Relaxed structures from a DFT study of these cases:
- a 2-atom Mo cluster on β-Si3N4(0001) with 6.0 Si-H and 6.0 NH per nm²
- a single Mo adatom on β-Si3N4(0001) with 6.0 Si-H and 6.0 NH per nm²
- a 3-atom Mo cluster on β-Si3N4(0001) with 6.0 Si-H and 6.0 NH per nm²

They can include metastable forms and reference structures, such as a clean host or a free molecule. Learned potentials proposed many of the starting structures, and made any amorphous part.

A slab (H36Mo2N60Si45), relaxed in PBEsol with the first 60 atoms held:
143
Lattice="13.1581 0 0 -6.5791 11.3953 0 0 0 26.7" pbc="T T F"
H 10.907 0.976 2
H 6.859 1.36 2
H 1.971 1.461 2
H 4.328 4.775 2
H 0.28 5.159 2
H 8.55 5.26 2
H -2.251 8.573 2
H 6.859 8.957 2
H 1.971 9.058 2
H 4.547 1.866 2.36
H -0.658 2.726 2.36
H 9.269 3.005 2.36
H -2.032 5.664 2.36
H 5.922 6.525 2.36
H 2.69 6.803 2.36
H 4.547 9.463 2.36
H -0.657 10.323 2.36
H -3.889 10.601 2.36
N 8.772 0 3.197
Si 10.487 0.212 3.197
Si 7.731 1.379 3.197
Si 1.52 2.207 3.197
N -0.204 2.392 3.197
N 4.609 2.426 3.197
N 8.752 2.779 3.197
N 2.193 3.798 3.197
Si 3.908 4.011 3.197
Si 1.152 5.177 3.197
Si 8.099 6.006 3.197
N -1.97 6.225 3.197
N 6.376 6.19 3.197
N 2.173 6.577 3.197
N -4.386 7.597 3.197
Si -2.672 7.809 3.197
Si 7.731 8.975 3.197
Si 1.52 9.804 3.197
N -0.204 9.989 3.197
N 4.609 10.023 3.197
N -4.406 10.375 3.197
N 4.386 0 4.649
N 10.985 1.02 4.649
N 1.97 1.372 4.649
N 6.782 1.406 4.649
Si 5.059 1.591 4.649
Si -1.152 2.42 4.649
Si 9.251 3.586 4.649
N -2.193 3.798 4.649
N 4.406 4.818 4.649
N 0.203 5.205 4.649
N 8.549 5.171 4.649
Si -1.52 5.39 4.649
Si 5.427 6.218 4.649
Si 2.672 7.384 4.649
N 4.386 7.597 4.649
N -2.173 8.617 4.649
N 1.97 8.969 4.649
N 6.782 9.003 4.649
Si 5.059 9.188 4.649
Si -1.152 10.017 4.649
Si -3.908 11.183 4.649
Si 10.486 0.205 6.105
Si 7.73 1.374 6.104
Si 1.499 2.211 6.104
N -0.232 2.401 6.12
N 4.612 2.425 6.103
N 8.76 2.782 6.104
N 2.183 3.797 6.125
Si 3.899 4.007 6.097
Si 1.16 5.191 6.114
Si 8.102 5.996 6.105
N -1.968 6.205 6.116
N 6.373 6.176 6.106
N 2.211 6.573 6.101
N -4.379 7.589 6.131
Si -2.663 7.8 6.1
Si 7.74 8.975 6.097
Si 1.505 9.8 6.112
N -0.224 10.004 6.103
N 4.623 10.014 6.107
N -4.408 10.387 6.109
N 2.192 11.389 6.125
N 6.776 1.372 7.538
N 4.375 4.825 7.546
Si 2.698 7.426 7.542
N -2.173 8.62 7.548
N 1.928 8.948 7.542
N 6.806 8.976 7.545
N 4.345 0.023 7.648
N 10.958 1.002 7.561
N 1.946 1.4 7.561
Si 5.062 1.599 7.571
Si -1.166 2.389 7.602
Si 9.233 3.548 7.594
N 8.566 5.163 7.558
N 0.235 5.263 7.576
Si -1.479 5.378 7.572
Si 5.431 6.2 7.565
Si 5.09 9.201 7.576
Si -1.174 10.054 7.561
Si -3.944 11.208 7.578
N 10.96 3.8 7.726
N 4.418 7.604 7.658
N -0.203 10.11 8.949
Si 10.434 0.21 9.037
Si 7.674 1.217 9.031
Si 1.549 2.237 9.038
N -0.163 2.378 8.998
N 4.568 2.484 8.969
N 8.706 2.63 8.957
Si 3.87 4.045 9.019
Si 8.122 5.97 9.021
N 6.422 6.158 8.98
N -1.957 6.273 9.041
N 2.341 6.553 9.025
Si -2.703 7.884 9.008
Si 7.694 8.938 9.03
N 4.635 10.067 8.986
N -4.437 10.317 8.975
Si 1.458 9.61 9.14
N 2.157 3.854 9.207
Si 1.07 5.251 9.158
N 8.773 7.573 9.193
N 2.17 11.26 9.219
H 3.255 6.256 9.403
H -2.562 5.617 9.566
H 4.551 1.921 9.821
H -0.618 2.762 9.829
H 9.27 2.804 9.792
H 5.976 6.555 9.808
H 4.419 9.448 9.772
H -0.714 10.093 9.833
H -4.045 10.671 9.848
H 10.913 1.039 10.185
H 6.741 1.324 10.188
H 2.022 1.409 10.19
H 4.37 4.875 10.166
H 8.624 5.149 10.172
H -2.15 8.589 10.221
H 6.774 8.947 10.201
Mo -0.369 6.502 10.701
Mo 1.404 7.59 10.733
H 0.849 9.082 11.461
H 0.709 6.335 12.164

A slab (H36Mo2N60Si45), relaxed in rev-vdW-DF2 with the first 60 atoms held:
143
Lattice="13.1581 0 0 -6.5791 11.3953 0 0 0 26.7" pbc="T T F"
H 10.907 0.976 2
H 6.859 1.36 2
H 1.971 1.461 2
H 4.328 4.775 2
H 0.28 5.159 2
H 8.55 5.26 2
H -2.251 8.573 2
H 6.859 8.957 2
H 1.971 9.058 2
H 4.547 1.866 2.36
H -0.658 2.726 2.36
H 9.269 3.005 2.36
H -2.032 5.664 2.36
H 5.922 6.525 2.36
H 2.69 6.803 2.36
H 4.547 9.463 2.36
H -0.657 10.323 2.36
H -3.889 10.601 2.36
N 8.772 0 3.197
Si 10.487 0.212 3.197
Si 7.731 1.379 3.197
Si 1.52 2.207 3.197
N -0.204 2.392 3.197
N 4.609 2.426 3.197
N 8.752 2.779 3.197
N 2.193 3.798 3.197
Si 3.908 4.011 3.197
Si 1.152 5.177 3.197
Si 8.099 6.006 3.197
N -1.97 6.225 3.197
N 6.376 6.19 3.197
N 2.173 6.577 3.197
N -4.386 7.597 3.197
Si -2.672 7.809 3.197
Si 7.731 8.975 3.197
Si 1.52 9.804 3.197
N -0.204 9.989 3.197
N 4.609 10.023 3.197
N -4.406 10.375 3.197
N 4.386 0 4.649
N 10.985 1.02 4.649
N 1.97 1.372 4.649
N 6.782 1.406 4.649
Si 5.059 1.591 4.649
Si -1.152 2.42 4.649
Si 9.251 3.586 4.649
N -2.193 3.798 4.649
N 4.406 4.818 4.649
N 0.203 5.205 4.649
N 8.549 5.171 4.649
Si -1.52 5.39 4.649
Si 5.427 6.218 4.649
Si 2.672 7.384 4.649
N 4.386 7.597 4.649
N -2.173 8.617 4.649
N 1.97 8.969 4.649
N 6.782 9.003 4.649
Si 5.059 9.188 4.649
Si -1.152 10.017 4.649
Si -3.908 11.183 4.649
Si 10.488 0.205 6.113
Si 7.73 1.376 6.111
Si 1.499 2.209 6.112
N -0.233 2.4 6.126
N 4.614 2.421 6.11
N 8.762 2.785 6.112
N 2.183 3.798 6.13
Si 3.902 4.006 6.105
Si 1.16 5.193 6.119
Si 8.101 5.995 6.111
N -1.965 6.204 6.123
N 6.371 6.175 6.111
N 2.211 6.576 6.106
N -4.379 7.59 6.133
Si -2.661 7.8 6.106
Si 7.738 8.978 6.104
Si 1.502 9.797 6.12
N -0.227 10.001 6.109
N 4.625 10.013 6.114
N -4.408 10.39 6.114
N 2.192 11.387 6.13
N 10.957 1.001 7.576
N 1.944 1.401 7.575
N 6.783 1.375 7.553
Si 5.068 1.595 7.58
Si -1.168 2.389 7.612
Si 9.232 3.557 7.604
N 4.378 4.817 7.562
N 8.562 5.17 7.572
N 0.241 5.268 7.589
Si -1.474 5.385 7.588
Si 5.428 6.196 7.574
Si 2.695 7.426 7.552
N -2.174 8.611 7.561
N 1.921 8.948 7.558
N 6.809 8.978 7.559
Si 5.093 9.201 7.585
Si -1.175 10.046 7.572
Si -3.945 11.209 7.588
N 4.346 0.019 7.654
N -2.197 3.804 7.731
N 4.418 7.603 7.659
N -0.167 2.381 9.014
N 4.58 2.472 8.987
N 8.705 2.65 8.977
Si 3.884 4.035 9.043
Si 8.114 5.969 9.045
N 6.414 6.156 8.996
N 2.346 6.553 9.039
Si -2.703 7.886 9.031
N -0.208 10.1 8.965
N 4.636 10.062 9
N -4.438 10.323 8.991
Si 10.441 0.208 9.061
Si 7.679 1.234 9.054
Si 1.545 2.229 9.061
N -1.946 6.276 9.071
Si 7.694 8.943 9.052
N 2.168 3.844 9.216
Si 1.083 5.242 9.17
N 8.77 7.572 9.204
Si 1.461 9.617 9.163
N 2.172 11.272 9.23
H 3.257 6.276 9.427
H -2.538 5.618 9.602
H 4.572 1.911 9.839
H 9.25 2.847 9.819
H 5.959 6.53 9.83
H 4.458 9.451 9.8
H -0.718 10.149 9.847
H -0.631 2.733 9.852
H -4.013 10.652 9.859
H 10.919 1.025 10.212
H 6.754 1.329 10.213
H 2.009 1.41 10.216
H 4.378 4.847 10.198
H 8.604 5.158 10.201
H -2.189 8.622 10.228
H 6.783 8.948 10.225
Mo -0.339 6.458 10.77
Mo 1.416 7.589 10.79
H 0.856 9.032 11.629
H 0.78 6.263 12.208

A slab (H36Mo3N60Si45, net moment 2 μB), relaxed in r2SCAN+rVV10 with the first 60 atoms held:
144
Lattice="13.1581 0 0 -6.5791 11.3953 0 0 0 26.7" pbc="T T F"
H 10.907 0.976 2
H 6.859 1.36 2
H 1.971 1.461 2
H 4.328 4.775 2
H 0.28 5.159 2
H 8.55 5.26 2
H -2.251 8.573 2
H 6.859 8.957 2
H 1.971 9.058 2
H 4.547 1.866 2.36
H -0.658 2.726 2.36
H 9.269 3.005 2.36
H -2.032 5.664 2.36
H 5.922 6.525 2.36
H 2.69 6.803 2.36
H 4.547 9.463 2.36
H -0.657 10.323 2.36
H -3.889 10.601 2.36
N 8.772 0 3.197
Si 10.487 0.212 3.197
Si 7.731 1.379 3.197
Si 1.52 2.207 3.197
N -0.204 2.392 3.197
N 4.609 2.426 3.197
N 8.752 2.779 3.197
N 2.193 3.798 3.197
Si 3.908 4.011 3.197
Si 1.152 5.177 3.197
Si 8.099 6.006 3.197
N -1.97 6.225 3.197
N 6.376 6.19 3.197
N 2.173 6.577 3.197
N -4.386 7.597 3.197
Si -2.672 7.809 3.197
Si 7.731 8.975 3.197
Si 1.52 9.804 3.197
N -0.204 9.989 3.197
N 4.609 10.023 3.197
N -4.406 10.375 3.197
N 4.386 0 4.649
N 10.985 1.02 4.649
N 1.97 1.372 4.649
N 6.782 1.406 4.649
Si 5.059 1.591 4.649
Si -1.152 2.42 4.649
Si 9.251 3.586 4.649
N -2.193 3.798 4.649
N 4.406 4.818 4.649
N 0.203 5.205 4.649
N 8.549 5.171 4.649
Si -1.52 5.39 4.649
Si 5.427 6.218 4.649
Si 2.672 7.384 4.649
N 4.386 7.597 4.649
N -2.173 8.617 4.649
N 1.97 8.969 4.649
N 6.782 9.003 4.649
Si 5.059 9.188 4.649
Si -1.152 10.017 4.649
Si -3.908 11.183 4.649
N 8.781 0.002 6.115
Si 10.5 0.189 6.104
Si 7.749 1.388 6.095
Si 1.492 2.207 6.104
N -0.23 2.417 6.102
N 4.628 2.411 6.109
N 8.756 2.803 6.109
N 2.189 3.79 6.115
Si 3.906 3.99 6.096
Si 1.155 5.173 6.094
Si 8.081 6.017 6.095
N -1.961 6.226 6.098
N 6.353 6.182 6.109
N 2.168 6.584 6.098
N 8.766 7.604 6.115
Si -2.677 7.809 6.094
Si 7.744 8.999 6.104
Si 1.521 9.809 6.094
N -0.207 9.981 6.098
N 4.6 9.988 6.102
N -4.371 10.386 6.102
N 11.029 0.969 7.544
N 1.903 1.359 7.544
N 6.828 1.389 7.549
Si -1.211 2.416 7.54
N 4.367 4.787 7.55
N 0.204 5.176 7.54
N 8.542 5.22 7.549
N -2.199 8.631 7.54
N 1.994 8.984 7.54
Si 5.092 9.139 7.541
N 6.804 9.067 7.544
Si -3.882 11.236 7.54
Si 5.116 1.6 7.574
Si 9.215 3.631 7.574
Si -1.515 5.403 7.559
Si 5.406 6.165 7.575
Si 2.657 7.382 7.559
Si -1.143 10.006 7.558
N 4.418 0.013 7.651
N 10.938 3.82 7.65
N 4.381 7.563 7.651
N -2.018 6.291 8.946
N 2.139 6.502 8.946
N -0.122 9.998 8.946
Si 7.765 1.338 9.02
N -0.273 2.5 9.015
N 4.614 2.467 8.964
N 8.713 2.763 8.964
Si 3.854 4.001 9.02
Si 1.14 5.112 9.002
Si 8.117 6.056 9.02
N 6.409 6.165 8.964
Si -2.722 7.851 9.002
Si 1.581 9.827 9.001
N 4.55 9.91 9.015
N -4.278 10.381 9.015
Si 10.627 0.266 9.126
Si 1.495 2.059 9.126
Si 7.614 9.071 9.126
N 8.864 0.004 9.175
N 2.149 3.717 9.175
N 8.723 7.675 9.175
H -0.449 3.416 9.427
H 3.845 9.299 9.426
H -3.396 10.076 9.427
H 4.549 1.897 9.798
H 9.236 2.995 9.8
H -2.111 5.726 9.78
H 5.947 6.503 9.799
H 2.678 6.703 9.78
H -0.565 10.365 9.779
H 0.192 5.142 10.147
H -2.223 8.657 10.147
H 2.03 8.992 10.147
H 6.838 1.331 10.174
H 4.312 4.808 10.173
H 8.587 5.257 10.173
Mo 1.361 0.071 10.727
Mo 12.416 1.143 10.728
Mo 5.96 10.181 10.727
H 11.469 0.074 11.884
H 0.909 1.428 11.882
H 7.36 9.895 11.883

A slab (H36Mo3N60Si45, net moment 2 μB), relaxed in PBEsol with the first 60 atoms held:
144
Lattice="13.1581 0 0 -6.5791 11.3953 0 0 0 26.7" pbc="T T F"
H 10.907 0.976 2
H 6.859 1.36 2
H 1.971 1.461 2
H 4.328 4.775 2
H 0.28 5.159 2
H 8.55 5.26 2
H -2.251 8.573 2
H 6.859 8.957 2
H 1.971 9.058 2
H 4.547 1.866 2.36
H -0.658 2.726 2.36
H 9.269 3.005 2.36
H -2.032 5.664 2.36
H 5.922 6.525 2.36
H 2.69 6.803 2.36
H 4.547 9.463 2.36
H -0.657 10.323 2.36
H -3.889 10.601 2.36
N 8.772 0 3.197
Si 10.487 0.212 3.197
Si 7.731 1.379 3.197
Si 1.52 2.207 3.197
N -0.204 2.392 3.197
N 4.609 2.426 3.197
N 8.752 2.779 3.197
N 2.193 3.798 3.197
Si 3.908 4.011 3.197
Si 1.152 5.177 3.197
Si 8.099 6.006 3.197
N -1.97 6.225 3.197
N 6.376 6.19 3.197
N 2.173 6.577 3.197
N -4.386 7.597 3.197
Si -2.672 7.809 3.197
Si 7.731 8.975 3.197
Si 1.52 9.804 3.197
N -0.204 9.989 3.197
N 4.609 10.023 3.197
N -4.406 10.375 3.197
N 4.386 0 4.649
N 10.985 1.02 4.649
N 1.97 1.372 4.649
N 6.782 1.406 4.649
Si 5.059 1.591 4.649
Si -1.152 2.42 4.649
Si 9.251 3.586 4.649
N -2.193 3.798 4.649
N 4.406 4.818 4.649
N 0.203 5.205 4.649
N 8.549 5.171 4.649
Si -1.52 5.39 4.649
Si 5.427 6.218 4.649
Si 2.672 7.384 4.649
N 4.386 7.597 4.649
N -2.173 8.617 4.649
N 1.97 8.969 4.649
N 6.782 9.003 4.649
Si 5.059 9.188 4.649
Si -1.152 10.017 4.649
Si -3.908 11.183 4.649
N 8.782 0.003 6.126
Si 10.501 0.195 6.112
Si 7.744 1.386 6.102
Si 1.497 2.203 6.112
N -0.228 2.421 6.108
N 4.626 2.411 6.115
N 8.757 2.801 6.115
N 2.19 3.789 6.126
Si 3.907 3.995 6.102
Si 1.15 5.169 6.1
Si 8.085 6.014 6.102
N -1.964 6.228 6.103
N 6.354 6.184 6.115
N 2.167 6.581 6.103
N 8.765 7.605 6.126
Si -2.678 7.815 6.1
Si 7.738 8.997 6.112
Si 1.528 9.807 6.1
N -0.204 9.982 6.103
N 4.596 9.988 6.108
N -4.37 10.382 6.108
N 0.197 5.176 7.548
N -2.195 8.636 7.548
N 1.998 8.978 7.548
N 11.033 0.971 7.558
N 1.903 1.355 7.558
N 6.825 1.39 7.561
Si 5.109 1.606 7.589
Si -1.205 2.42 7.554
Si 9.212 3.622 7.589
N 4.371 4.789 7.561
N 8.541 5.216 7.561
Si -1.525 5.409 7.571
Si 5.415 6.168 7.589
Si 2.658 7.37 7.571
Si 5.085 9.143 7.554
N 6.8 9.07 7.558
Si -1.132 10.012 7.571
Si -3.881 11.228 7.554
N 4.419 0.013 7.67
N 10.937 3.821 7.67
N 4.381 7.561 7.67
Si 7.759 1.329 9.037
N -0.273 2.5 9.043
N 4.611 2.47 8.989
N 8.712 2.759 8.989
Si 3.85 4.012 9.037
Si 1.129 5.102 9.016
Si 8.128 6.055 9.037
N 6.413 6.167 8.989
N -2.026 6.296 8.968
N 2.139 6.492 8.968
Si -2.725 7.867 9.016
Si 1.596 9.822 9.016
N 4.551 9.91 9.043
N -0.113 10.002 8.968
N -4.278 10.382 9.043
N 8.873 0.003 9.206
Si 10.639 0.281 9.152
Si 1.502 2.041 9.152
N 2.144 3.71 9.206
N 8.719 7.683 9.206
Si 7.595 9.074 9.151
H -0.432 3.441 9.441
H 3.814 9.302 9.441
H -3.384 10.048 9.44
H 4.516 1.882 9.819
H 9.264 2.975 9.821
H -2.155 5.713 9.797
H 5.952 6.545 9.819
H 2.71 6.671 9.796
H -0.553 10.408 9.796
H 6.81 1.321 10.191
H 4.317 4.838 10.191
H 0.151 5.131 10.157
H 8.61 5.238 10.191
H -2.211 8.698 10.157
H 2.06 8.962 10.156
Mo 1.359 0.046 10.727
Mo 12.439 1.153 10.727
Mo 5.94 10.195 10.727
H 11.494 0.085 11.89
H 0.906 1.399 11.889
H 7.337 9.907 11.889

A slab (H36Mo3N60Si45, net moment 2 μB), relaxed in rev-vdW-DF2 with the first 60 atoms held:
144
Lattice="13.1581 0 0 -6.5791 11.3953 0 0 0 26.7" pbc="T T F"
H 10.907 0.976 2
H 6.859 1.36 2
H 1.971 1.461 2
H 4.328 4.775 2
H 0.28 5.159 2
H 8.55 5.26 2
H -2.251 8.573 2
H 6.859 8.957 2
H 1.971 9.058 2
H 4.547 1.866 2.36
H -0.658 2.726 2.36
H 9.269 3.005 2.36
H -2.032 5.664 2.36
H 5.922 6.525 2.36
H 2.69 6.803 2.36
H 4.547 9.463 2.36
H -0.657 10.323 2.36
H -3.889 10.601 2.36
N 8.772 0 3.197
Si 10.487 0.212 3.197
Si 7.731 1.379 3.197
Si 1.52 2.207 3.197
N -0.204 2.392 3.197
N 4.609 2.426 3.197
N 8.752 2.779 3.197
N 2.193 3.798 3.197
Si 3.908 4.011 3.197
Si 1.152 5.177 3.197
Si 8.099 6.006 3.197
N -1.97 6.225 3.197
N 6.376 6.19 3.197
N 2.173 6.577 3.197
N -4.386 7.597 3.197
Si -2.672 7.809 3.197
Si 7.731 8.975 3.197
Si 1.52 9.804 3.197
N -0.204 9.989 3.197
N 4.609 10.023 3.197
N -4.406 10.375 3.197
N 4.386 0 4.649
N 10.985 1.02 4.649
N 1.97 1.372 4.649
N 6.782 1.406 4.649
Si 5.059 1.591 4.649
Si -1.152 2.42 4.649
Si 9.251 3.586 4.649
N -2.193 3.798 4.649
N 4.406 4.818 4.649
N 0.203 5.205 4.649
N 8.549 5.171 4.649
Si -1.52 5.39 4.649
Si 5.427 6.218 4.649
Si 2.672 7.384 4.649
N 4.386 7.597 4.649
N -2.173 8.617 4.649
N 1.97 8.969 4.649
N 6.782 9.003 4.649
Si 5.059 9.188 4.649
Si -1.152 10.017 4.649
Si -3.908 11.183 4.649
N 8.782 0.003 6.13
Si 10.504 0.195 6.119
Si 7.743 1.388 6.109
Si 1.495 2.201 6.119
N -0.23 2.418 6.113
N 4.628 2.411 6.121
N 8.756 2.803 6.12
N 2.19 3.788 6.13
Si 3.909 3.996 6.11
Si 1.149 5.171 6.107
Si 8.085 6.012 6.109
N -1.963 6.226 6.109
N 6.353 6.182 6.121
N 2.169 6.583 6.109
N 8.765 7.605 6.13
Si -2.675 7.815 6.107
Si 7.737 8.999 6.119
Si 1.526 9.805 6.107
N -0.206 9.982 6.109
N 4.6 9.987 6.113
N -4.37 10.386 6.113
N 11.036 0.963 7.572
N 1.895 1.356 7.572
N 6.828 1.392 7.576
Si 5.111 1.605 7.598
Si -1.204 2.415 7.564
Si 9.212 3.624 7.597
N 4.37 4.786 7.576
N 0.204 5.178 7.564
N 8.539 5.218 7.575
Si -1.519 5.407 7.58
Si 5.414 6.166 7.598
Si 2.656 7.376 7.58
N -2.197 8.629 7.564
N 1.992 8.983 7.564
Si 5.089 9.146 7.564
N 6.805 9.076 7.572
Si -1.137 10.007 7.58
Si -3.886 11.23 7.564
N 4.417 0.013 7.672
N 10.939 3.819 7.671
N 4.381 7.564 7.672
N 4.612 2.465 9.005
N 8.716 2.763 9.004
Si 1.131 5.117 9.042
N 6.408 6.168 9.005
N -2.016 6.287 8.985
N 2.142 6.506 8.985
Si -2.713 7.857 9.042
Si 1.583 9.817 9.042
N -0.127 9.997 8.985
Si 7.756 1.336 9.061
N -0.279 2.498 9.061
Si 3.858 4.01 9.061
Si 8.123 6.049 9.061
N 4.555 9.905 9.061
N -4.276 10.386 9.06
N 8.863 0 9.219
Si 10.63 0.274 9.17
Si 1.502 2.053 9.17
N 2.148 3.721 9.22
N -4.431 7.675 9.22
Si 7.605 9.068 9.169
H -0.456 3.427 9.469
H 3.838 9.288 9.469
H -3.384 10.074 9.467
H 4.546 1.883 9.841
H 9.249 3.001 9.842
H -2.114 5.709 9.821
H 5.937 6.514 9.842
H 2.693 6.709 9.821
H -0.577 10.374 9.82
H 6.819 1.331 10.218
H 4.323 4.825 10.217
H 0.171 5.149 10.189
H 8.596 5.24 10.218
H -2.205 8.672 10.189
H 2.034 8.969 10.189
Mo 1.365 0.059 10.776
Mo 12.423 1.15 10.776
Mo 5.95 10.181 10.777
H 11.482 0.083 11.954
H 0.917 1.409 11.955
H 7.351 9.901 11.953
